Relaxed surfaces of CoFe3 (P4/mmm)

Miller indices refer to the conventional cell with roughly a = 2.8 Å, c = 5.7 Å. A slab's termination, or an adsorbate's site, needn't be the most stable one. Unless it was free, the lattice is the bulk crystal's, which may come from another functional.

A (102) slab (6 Co and 18 Fe atoms, net moment 60.5 μB), relaxed in r2SCAN:
24
Lattice="2.8338 0 0 0 8.0597 0 0 0 24.2536" pbc="T T F"
Fe 0 2.035 7.079
Fe 1.417 4.087 7.129
Fe 1.417 8.04 7.103
Co 0 6.068 7.165
Fe 0 0.055 9.101
Fe 1.417 2.083 9.111
Co 0 4.07 9.105
Fe 1.417 6.071 9.089
Fe 1.417 0.09 11.142
Co 0 2.083 11.119
Fe 1.417 4.079 11.105
Fe 0 6.113 11.127
Co 0 0.087 13.134
Fe 1.417 2.081 13.112
Fe 0 4.117 13.126
Fe 1.417 6.152 13.148
Fe 1.417 0.088 15.142
Co 0 6.161 15.149
Fe 0 2.116 15.152
Fe 1.417 4.159 15.164
Co 0 4.162 17.089
Fe 1.417 6.143 17.125
Fe 0 0.135 17.174
Fe 1.417 2.19 17.151

A (110) slab (6 Co and 18 Fe atoms, net moment 60.5 μB), relaxed in r2SCAN:
24
Lattice="4.0076 0 0 0 5.7304 0 0 0 24.159" pbc="T T F"
Fe 0 2.865 7.036
Fe 2.004 1.384 7.081
Fe 2.004 4.346 7.081
Co 0 0 7.153
Co 2.004 0 9.076
Fe 0 1.415 9.069
Fe 2.004 2.865 9.054
Fe 0 4.316 9.069
Co 0 0 11.082
Fe 2.004 1.408 11.078
Fe 0 2.865 11.084
Fe 2.004 4.322 11.078
Co 2.004 0 13.077
Fe 0 1.408 13.081
Fe 2.004 2.865 13.075
Fe 0 4.322 13.081
Co 0 0 15.083
Fe 2.004 1.415 15.09
Fe 0 2.865 15.105
Fe 2.004 4.316 15.09
Co 2.004 0 17.006
Fe 0 1.384 17.078
Fe 2.004 2.865 17.123
Fe 0 4.346 17.078

A (001) slab (3 Co and 9 Fe atoms, net moment 31.1 μB), relaxed in r2SCAN with the first 6 atoms held:
12
Lattice="2.8338 0 0 0 2.8338 0 0 0 29.8705" pbc="T T F"
Fe 1.417 1.417 11.34
Fe 0 0 12.8
Fe 1.417 1.417 14.261
Co 0 0 15.666
Fe 1.417 1.417 17.07
Fe 0 0 18.531
Fe 0 0 7.084
Fe 1.417 1.417 8.513
Co 0 0 9.942
Fe 1.417 1.417 19.967
Co 0 0 21.43
Fe 1.417 1.417 22.755

A (101) slab (10 Co and 30 Fe atoms, net moment 101.7 μB), relaxed in r2SCAN:
40
Lattice="2.8338 0 0 0 12.7856 0 0 0 26.8409" pbc="T T F"
Fe 0 2.679 7.18
Fe 1.417 0.685 7.719
Fe 1.417 7.033 7.807
Co 0 5.151 8.373
Co 0 11.586 8.382
Fe 1.417 9.66 8.901
Fe 1.417 3.275 9.023
Fe 0 1.33 9.616
Fe 0 7.727 9.598
Fe 1.417 5.773 10.237
Fe 1.417 12.16 10.21
Co 0 10.264 10.84
Co 0 3.887 10.917
Fe 1.417 1.996 11.534
Fe 1.417 8.391 11.524
Fe 0 0.048 12.143
Fe 0 6.46 12.16
Fe 1.417 4.521 12.791
Fe 1.417 10.899 12.753
Co 0 2.624 13.42
Co 0 9.017 13.42
Fe 1.417 0.727 14.05
Fe 1.417 7.135 14.088
Fe 0 5.201 14.697
Fe 0 11.575 14.68
Fe 1.417 3.253 15.307
Fe 1.417 9.643 15.317
Co 0 1.361 15.924
Co 0 7.77 16.001
Fe 1.417 5.875 16.631
Fe 1.417 12.261 16.604
Fe 0 3.919 17.225
Fe 0 10.307 17.243
Fe 1.417 1.973 17.818
Fe 1.417 8.375 17.94
Co 0 0.097 18.468
Co 0 6.449 18.459
Fe 1.417 11.002 19.034
Fe 1.417 4.564 19.122
Fe 0 2.569 19.661

A (100) slab (4 Co and 12 Fe atoms, net moment 41.3 μB), relaxed in r2SCAN with the first 8 atoms held:
16
Lattice="2.8338 0 0 0 5.7304 0 0 0 24.0583" pbc="T T F"
Co 0 0 9.904
Fe 0 2.865 9.904
Fe 1.417 1.404 11.321
Fe 1.417 4.326 11.321
Co 0 0 12.738
Fe 0 2.865 12.738
Fe 1.417 1.404 14.155
Fe 1.417 4.326 14.155
Fe 0 2.865 7.078
Co 0 0 7.154
Fe 1.417 1.398 8.453
Fe 1.417 4.333 8.453
Co 0 0 15.616
Fe 0 2.865 15.616
Fe 1.417 1.434 16.942
Fe 1.417 4.297 16.942

A (103) slab (14 Co and 42 Fe atoms, net moment 142.8 μB), relaxed in r2SCAN:
56
Lattice="2.8338 0 0 0 20.5048 0 0 0 25.2274" pbc="T T F"
Fe 0 1.521 7.2
Fe 1.417 3.556 7.542
Fe 1.417 13.858 7.556
Co 0 15.751 7.906
Co 0 5.498 7.96
Fe 1.417 17.723 8.222
Fe 1.417 7.45 8.265
Fe 0 9.466 8.627
Fe 0 19.75 8.577
Fe 1.417 11.473 9.019
Fe 1.417 1.226 9.124
Co 0 13.432 9.423
Co 0 3.185 9.49
Fe 1.417 5.149 9.848
Fe 1.417 15.419 9.812
Fe 0 7.151 10.247
Fe 0 17.428 10.2
Fe 1.417 9.14 10.637
Fe 1.417 19.407 10.636
Co 0 11.099 10.99
Co 0 0.845 11.076
Fe 1.417 2.808 11.442
Fe 1.417 13.062 11.388
Fe 0 15.059 11.8
Fe 0 4.804 11.855
Fe 1.417 17.059 12.211
Fe 1.417 6.799 12.263
Co 0 8.756 12.614
Co 0 19.008 12.614
Fe 1.417 0.452 13.017
Fe 1.417 10.713 12.965
Fe 0 2.452 13.428
Fe 0 12.708 13.372
Fe 1.417 4.45 13.839
Fe 1.417 14.703 13.785
Co 0 6.413 14.238
Co 0 16.666 14.152
Fe 1.417 8.371 14.591
Fe 1.417 18.609 14.591
Fe 0 0.083 15.028
Fe 0 10.361 14.98
Fe 1.417 2.093 15.415
Fe 1.417 12.363 15.38
Co 0 14.327 15.738
Co 0 4.08 15.804
Fe 1.417 16.285 16.103
Fe 1.417 6.038 16.208
Fe 0 8.046 16.601
Fe 0 18.266 16.65
Fe 1.417 10.061 16.962
Fe 1.417 20.294 17.005
Co 0 1.76 17.322
Co 0 12.014 17.268
Fe 1.417 3.653 17.672
Fe 1.417 13.955 17.686
Fe 0 15.991 18.027

A (210) slab (18 Co and 54 Fe atoms, net moment 183.7 μB), relaxed in r2SCAN:
72
Lattice="5.7304 0 0 0 12.6732 0 0 0 25.5458" pbc="T T F"
Fe 1.415 12.034 7.193
Fe 4.315 12.034 7.193
Fe 2.865 1.269 7.665
Fe 2.865 7.485 7.749
Co 0 1.216 7.795
Co 0 7.596 7.823
Fe 1.381 3.151 8.337
Fe 4.35 3.151 8.337
Fe 1.42 9.468 8.318
Fe 4.311 9.468 8.318
Fe 2.865 5.092 8.878
Co 0 5.053 8.984
Co 0 11.363 8.983
Fe 2.865 11.4 8.972
Fe 1.415 0.629 9.626
Fe 4.315 0.629 9.626
Fe 1.406 6.954 9.594
Fe 4.324 6.954 9.594
Co 0 2.534 10.236
Fe 2.865 2.548 10.203
Co 0 8.88 10.242
Fe 2.865 8.868 10.216
Fe 1.407 4.442 10.848
Fe 4.323 4.442 10.848
Fe 1.411 10.768 10.888
Fe 4.319 10.768 10.888
Co 0 6.336 11.524
Fe 2.865 6.33 11.509
Co 0 12.667 11.51
Fe 2.865 12.671 11.52
Fe 1.409 1.908 12.139
Fe 4.321 1.908 12.139
Fe 1.409 8.232 12.13
Fe 4.322 8.232 12.13
Co 0 3.802 12.773
Fe 2.865 3.802 12.773
Co 0 10.139 12.773
Fe 2.865 10.139 12.773
Fe 1.409 5.696 13.407
Fe 4.321 5.696 13.407
Fe 1.409 12.045 13.416
Fe 4.322 12.045 13.416
Co 0 1.267 14.022
Fe 2.865 1.274 14.037
Co 0 7.61 14.035
Fe 2.865 7.606 14.026
Fe 1.407 3.162 14.698
Fe 4.323 3.162 14.698
Fe 1.411 9.509 14.658
Fe 4.319 9.509 14.658
Co 0 5.07 15.31
Fe 2.865 5.056 15.343
Co 0 11.397 15.304
Fe 2.865 11.409 15.33
Fe 1.415 6.975 15.92
Fe 4.315 6.975 15.92
Fe 1.406 0.65 15.951
Fe 4.324 0.65 15.951
Co 0 2.551 16.562
Co 0 8.914 16.563
Fe 2.865 8.877 16.574
Fe 2.865 2.512 16.667
Fe 1.381 4.453 17.209
Fe 4.35 4.453 17.209
Fe 1.42 10.809 17.228
Fe 4.311 10.809 17.228
Co 0 0.008 17.723
Fe 2.865 0.119 17.797
Co 0 6.388 17.75
Fe 2.865 6.335 17.881
Fe 1.415 8.243 18.353
Fe 4.315 8.243 18.353

A (212) slab (9 Co and 27 Fe atoms, net moment 92.5 μB), relaxed in r2SCAN:
36
Lattice="6.3366 0 0 1.2673 6.2659 0 0 0 23.4348" pbc="T T F"
Fe 3.072 2.429 7.126
Fe 4.934 4.086 7.108
Co 1.197 0.947 7.229
Fe 6.868 5.684 7.154
Co 5.066 1.544 8.216
Fe 0.634 3.084 8.189
Fe 2.561 4.66 8.15
Fe 4.449 6.262 8.201
Fe 0.63 0.488 9.4
Co 2.522 2.046 9.397
Fe 4.425 3.591 9.402
Fe 6.341 5.17 9.393
Fe 4.432 1.021 10.544
Co 6.335 2.563 10.551
Fe 1.902 4.098 10.564
Fe 3.801 5.69 10.559
Fe 1.899 1.531 11.714
Co 3.802 3.076 11.717
Fe 5.705 4.621 11.721
Fe 1.267 6.209 11.717
Fe 3.803 0.462 12.876
Fe 5.702 2.054 12.871
Co 1.269 3.589 12.884
Fe 3.172 5.131 12.891
Fe 1.263 0.982 14.042
Fe 3.178 2.561 14.033
Co 5.082 4.106 14.038
Fe 6.974 5.663 14.034
Fe 0.633 3.067 15.245
Co 2.538 4.608 15.219
Fe 4.422 6.156 15.234
Fe 5.043 1.492 15.285
Co 6.407 5.204 16.206
Fe 0.736 0.468 16.28
Fe 2.67 2.066 16.327
Fe 4.532 3.723 16.309

A (114) slab (9 Co and 27 Fe atoms, net moment 92.9 μB), relaxed in r2SCAN:
36
Lattice="4.0076 0 0 0 9.853 0 0 0 23.5089" pbc="T T F"
Fe 0 1.534 7.118
Fe 0 8.887 7.103
Fe 0 4.033 7.2
Co 0 6.489 7.245
Fe 2.004 0.068 8.176
Fe 2.004 2.546 8.237
Co 2.004 4.964 8.232
Fe 2.004 7.416 8.188
Fe 0 0.88 9.442
Co 0 3.323 9.428
Fe 0 5.777 9.415
Fe 0 8.262 9.407
Co 2.004 1.698 10.586
Fe 2.004 4.148 10.569
Fe 2.004 6.628 10.586
Fe 2.004 9.111 10.604
Fe 0 2.513 11.747
Co 0 0.073 11.754
Fe 0 4.999 11.754
Fe 0 7.485 11.762
Fe 2.004 0.888 12.905
Fe 2.004 3.37 12.923
Fe 2.004 5.851 12.94
Co 2.004 8.3 12.923
Fe 0 1.737 14.102
Fe 0 4.222 14.094
Co 0 6.676 14.08
Fe 0 9.118 14.067
Fe 2.004 0.078 15.333
Fe 2.004 2.583 15.321
Co 2.004 5.034 15.277
Fe 2.004 7.452 15.272
Co 0 3.51 16.263
Fe 0 5.966 16.309
Fe 0 1.111 16.406
Fe 0 8.464 16.39

A (201) slab (16 Co and 48 Fe atoms, net moment 165.1 μB), relaxed in r2SCAN:
64
Lattice="2.8338 0 0 0 23.612 0 0 0 25.1438" pbc="T T F"
Co 0 0.059 7.185
Fe 1.417 7.246 7.497
Fe 1.417 19.103 7.517
Fe 0 2.825 7.801
Fe 0 14.751 7.792
Fe 1.417 21.953 8.086
Fe 1.417 10.11 8.152
Co 0 5.557 8.455
Co 0 17.391 8.47
Fe 1.417 12.881 8.704
Fe 1.417 1.047 8.783
Fe 0 8.359 9.089
Fe 0 20.177 9.118
Fe 1.417 3.852 9.48
Fe 1.417 15.684 9.493
Co 0 11.146 9.769
Co 0 22.93 9.839
Fe 1.417 6.574 10.139
Fe 1.417 18.395 10.161
Fe 0 2.103 10.529
Fe 0 13.901 10.477
Fe 1.417 9.429 10.849
Fe 1.417 21.233 10.868
Co 0 4.874 11.204
Co 0 16.694 11.218
Fe 1.417 0.347 11.549
Fe 1.417 12.159 11.52
Fe 0 7.669 11.859
Fe 0 19.477 11.887
Fe 1.417 3.175 12.247
Fe 1.417 14.977 12.221
Co 0 10.451 12.549
Co 0 22.246 12.595
Fe 1.417 5.91 12.897
Fe 1.417 17.72 12.923
Fe 0 1.416 13.285
Fe 0 13.22 13.257
Fe 1.417 8.738 13.595
Fe 1.417 20.538 13.624
Co 0 4.212 13.94
Co 0 16.003 13.926
Fe 1.417 11.464 14.276
Fe 1.417 23.268 14.295
Fe 0 6.982 14.615
Fe 0 18.796 14.667
Fe 1.417 2.511 15.005
Fe 1.417 14.302 14.983
Co 0 9.768 15.305
Co 0 21.552 15.375
Fe 1.417 5.233 15.664
Fe 1.417 17.013 15.651
Fe 0 12.521 16.026
Fe 0 0.727 16.054
Fe 1.417 8.039 16.36
Fe 1.417 19.816 16.439
Co 0 3.528 16.689
Co 0 15.307 16.674
Fe 1.417 22.587 16.992
Fe 1.417 10.744 17.058
Fe 0 6.261 17.343
Fe 0 17.946 17.352
Fe 1.417 1.839 17.647
Fe 1.417 13.594 17.627
Co 0 9.026 17.959

A (211) slab (18 Co and 54 Fe atoms, net moment 183.9 μB), relaxed in r2SCAN:
72
Lattice="6.9928 0 0 0.1024 10.6363 0 0 0 25.2767" pbc="T T F"
Fe 4.533 9.169 7.161
Fe 3.468 3.087 7.488
Fe 6.985 8.395 7.491
Co 5.738 2.271 7.812
Co 2.362 7.669 7.797
Fe 1.11 1.543 8.031
Fe 4.663 6.846 8.021
Fe 3.471 0.723 8.244
Fe 7.015 6.071 8.246
Fe 5.841 0.014 8.568
Fe 2.385 5.347 8.58
Co 4.706 4.569 8.911
Co 1.258 9.904 8.914
Fe 7.009 3.779 9.181
Fe 3.529 9.108 9.285
Fe 2.345 3.028 9.53
Fe 5.877 8.345 9.547
Fe 4.685 2.288 9.853
Fe 1.231 7.606 9.85
Co 6.993 1.519 10.153
Co 3.542 6.825 10.172
Fe 2.305 0.738 10.478
Fe 5.854 6.052 10.465
Fe 1.204 5.307 10.753
Fe 4.744 10.633 10.785
Fe 3.546 4.561 11.078
Fe 7.087 9.888 11.072
Co 5.85 3.79 11.388
Co 2.384 9.102 11.423
Fe 1.153 3.013 11.707
Fe 4.686 8.329 11.728
Fe 3.49 2.268 12.03
Fe 7.034 7.588 12.029
Fe 5.838 1.522 12.322
Fe 2.383 6.833 12.335
Co 1.148 0.744 12.638
Co 4.696 6.062 12.638
Fe 7.009 5.291 12.942
Fe 3.554 10.603 12.955
Fe 2.357 4.536 13.247
Fe 5.902 9.856 13.247
Fe 4.706 3.795 13.548
Fe 1.246 9.111 13.57
Co 7.008 3.022 13.853
Co 3.542 8.334 13.888
Fe 2.305 2.236 14.204
Fe 5.846 7.563 14.199
Fe 4.648 1.491 14.491
Fe 1.196 6.817 14.524
Fe 6.984 0.75 14.799
Fe 3.538 6.073 14.812
Co 5.85 5.3 15.105
Co 2.399 10.605 15.124
Fe 1.168 4.518 15.426
Fe 4.707 9.836 15.424
Fe 3.515 3.779 15.729
Fe 7.047 9.096 15.746
Fe 5.863 3.016 15.992
Fe 2.383 8.345 16.096
Co 1.141 2.22 16.362
Co 4.686 7.556 16.366
Fe 3.448 1.474 16.709
Fe 7.007 6.777 16.696
Fe 5.818 0.765 17.033
Fe 2.377 6.054 17.031
Fe 1.289 10.582 17.246
Fe 4.729 5.278 17.256
Co 7.03 4.456 17.48
Co 3.654 9.853 17.464
Fe 2.407 3.729 17.786
Fe 5.923 9.037 17.789
Fe 4.859 2.956 18.115
